Relaxed point defects in Cu2CdSnSe2S2 (C2)

Each is one defect in a periodic cell, named by the atoms that it adds and removes. Nearby atoms may have rearranged, and its site needn't be the most stable one. Unless it was free, the lattice is the bulk crystal's, which may come from another functional.

One interstitial Ag atom (AgCd6Cu12S12Se12Sn6, charge -1), loosely relaxed in r2SCAN:
49
Lattice="3.6806 -8.5585 5.1123 3.6806 8.5585 5.1123 -5.1536 0 10.2182" pbc="T T T"
S 0.695 -1.508 2.035
Cu 1.276 -0.003 3.655
Se -0.525 1.413 4.5
Se 1.707 -1.369 5.635
Se 1.501 4.359 5.649
Cu 0.035 -2.94 6.445
Cu -0.19 2.81 6.478
S -1.576 -1.488 7.032
S 4.271 1.483 7.008
S 4.341 -4.378 7.117
Sn 2.368 0.086 7.633
Sn 2.359 5.738 7.634
Sn 2.351 -5.708 7.661
S 0.374 -4.378 8.148
S 0.439 1.473 8.202
S 6.012 -1.105 8.394
Cu -1.24 0.024 8.73
Cu 4.934 2.813 8.715
Cu 4.686 -2.882 8.773
Se -3.098 1.465 9.582
Se 3.238 4.323 9.576
Se 2.904 -1.389 9.655
Cd 0.865 -2.938 10.175
Cd 7.311 -0.012 10.291
Cd 1.185 2.829 10.281
Cd 1.107 8.365 10.259
Se -0.955 4.206 10.556
Se -1.089 -1.327 10.839
Se 5.201 1.494 10.784
Cu -2.804 -2.992 11.597
Cu 3.497 -0.056 11.594
Cu -2.688 2.889 11.575
S 1.739 -4.35 12.093
S 1.814 1.341 12.229
Ag -1.766 5.826 12.175
Sn -0.203 -5.696 12.722
Sn -0.217 0.092 12.788
S -2.161 -4.355 13.322
S 4.064 -1.478 13.27
S -2.218 1.428 13.253
Cu 2.385 -2.935 13.755
Sn 0.292 6.589 13.83
Cu 2.445 2.712 13.902
Se 0.651 -1.409 14.679
Se 0.705 4.135 14.741
Cd -1.546 2.92 15.225
Cd -1.411 -2.942 15.305
Se 2.721 1.354 15.907
Cu 0.853 0.015 16.667

One interstitial Ag atom (AgCd6Cu12S12Se12Sn6, atomic moments summing to 0.8 μB), relaxed in r2SCAN:
49
Lattice="3.6806 -8.5585 5.1123 3.6806 8.5585 5.1123 -5.1536 0 10.2182" pbc="T T T"
S 0.732 -1.417 2.003
Cu 1.263 0.002 3.69
Se -0.467 1.529 4.49
Cd 3.667 2.83 5.096
Cd -2.539 0.075 5.155
Se 1.632 -1.375 5.666
Se 1.559 4.336 5.653
Cu -0.157 -2.843 6.492
Cu -0.206 2.886 6.499
S 4.35 -4.3 7.13
S 4.347 1.408 7.097
S -1.725 -1.306 7.183
Sn 2.352 -5.613 7.649
Sn 2.374 0.065 7.644
Sn 2.444 5.776 7.556
S 0.354 -4.298 8.174
S 0.426 1.461 8.155
Cu 4.829 -2.855 8.811
Cu 5.096 2.745 8.757
Cu -1.225 0.111 8.903
Se 3.265 4.28 9.538
Se 3.081 -1.362 9.643
Se -3.122 1.446 9.622
Cd 1.026 -2.914 10.211
Cd 7.3 -0.059 10.204
Cd 1.074 2.737 10.235
Ag 1.079 5.689 10.345
Se -1.005 -1.345 10.823
Se 5.245 1.491 10.811
Se -1.113 4.185 10.799
Cu 3.436 0.043 11.583
Cu -2.744 -2.855 11.657
Cu -2.929 2.72 11.661
S 1.788 -4.275 12.233
S 1.791 1.425 12.28
Sn -0.178 -5.634 12.78
Sn -0.186 0.062 12.794
Sn -0.282 5.857 12.886
S 4.127 -1.396 13.242
S -2.149 -4.287 13.333
S -2.182 1.386 13.326
Cu 2.464 -2.866 13.946
Cu 2.357 2.873 13.947
Se 0.671 -1.361 14.742
Se 0.614 4.298 14.836
Cd -1.416 -2.868 15.327
Se 2.686 1.487 15.933
Cu 0.904 0.015 16.742
S 1.275 -1.378 18.469

One interstitial Ag atom (AgCd12Cu24S24Se24Sn12, charge +1), relaxed in r2SCAN:
97
Lattice="1.1038 8.5585 10.2214 -1.1038 8.5585 -10.2214 -12.5148 5.7057 -0.0063" pbc="T T T"
Se -9.438 12.859 -9.634
Se -3.287 9.942 -9.527
S -6.685 9.932 -8.194
S -12.917 12.777 -8.192
Sn -2.483 11.45 -7.529
S -4.452 12.822 -7.097
Cu -12.35 14.25 -6.558
Cu -6.142 11.397 -6.539
Se -7.861 12.92 -5.697
Se -1.588 9.997 -5.643
Cd -3.697 8.483 -5.101
Cd -9.921 11.372 -5.142
Cd -3.703 14.23 -5.083
Cd -9.948 17.05 -5.134
Se -5.756 10.037 -4.54
Se -12.002 12.896 -4.546
Se -12.024 18.579 -4.524
Cu -1.283 5.758 -3.753
Cu -7.48 8.538 -3.69
Cu -1.265 11.403 -3.659
Cu -7.523 14.269 -3.673
S -2.983 7.097 -3.076
S -9.172 9.959 -3.133
S -2.983 12.79 -3.099
S -9.238 15.659 -3.105
Sn -11.144 8.597 -2.694
Sn -4.944 5.721 -2.553
Sn -4.972 11.454 -2.554
Sn -11.224 14.327 -2.569
S -0.653 4.291 -2.117
S -6.923 7.084 -2.029
S -0.704 9.942 -2.008
S -6.961 12.8 -2.027
S -0.707 15.634 -2.035
S -6.959 18.5 -2.015
Cu -8.512 5.573 -1.466
Cu -2.355 2.855 -1.396
Cu -2.419 8.559 -1.43
Cu -8.661 11.397 -1.449
Cu -2.409 14.233 -1.44
Cu -8.672 17.104 -1.445
Se -10.341 7.097 -0.693
Se -4.146 4.317 -0.564
Se -4.179 10.038 -0.577
Se -10.395 12.904 -0.603
Se -4.173 15.705 -0.599
Se -10.423 18.584 -0.578
Ag -0.005 2.814 0.005
Cd 0 5.788 -0.001
Cd -6.268 8.515 -0.006
Cd 0.001 11.359 0.002
Cd -6.271 14.194 0.005
Cd -0.002 16.961 0.001
Cd -6.234 19.904 -0.008
Se -2.121 7.196 0.594
Se -8.372 10.02 0.563
Se -2.092 12.877 0.578
Se -8.345 15.737 0.571
Cu -3.86 5.705 1.442
Cu -10.164 8.563 1.401
Cu -3.847 11.405 1.438
Cu -10.098 14.265 1.426
Cu -10.1 19.952 1.432
Cu -4.01 16.955 1.464
S -5.568 7.1 2.006
S -5.571 12.782 2.018
S -11.82 15.639 2.002
S -11.87 9.995 2.112
Sn -7.558 5.768 2.54
Sn -7.56 11.44 2.539
Sn -1.301 8.618 2.565
Sn -1.301 14.289 2.557
Sn -7.566 17.141 2.561
S -9.561 7.101 3.057
S -3.289 9.95 3.099
S -9.534 12.801 3.071
S -3.297 15.603 3.131
S -9.544 18.496 3.094
Cu -4.993 8.542 3.665
Cu -11.232 11.456 3.745
Cu -5.012 14.209 3.701
Cu -11.255 17.095 3.652
Se -0.515 7.192 4.542
Se -6.759 10.013 4.506
Se -0.491 12.87 4.522
Se -6.745 15.725 4.531
Cd -2.566 11.337 5.124
Cd -8.815 14.182 5.095
Se -10.925 15.698 5.638
Se -4.672 7.203 5.701
Se -4.659 12.853 5.707
Cu -6.417 11.36 6.517
Cu -0.169 8.556 6.552
S -8.121 12.761 7.099
S -1.859 9.956 7.162
Sn -3.86 8.615 7.676
Sn -10.113 11.439 7.667
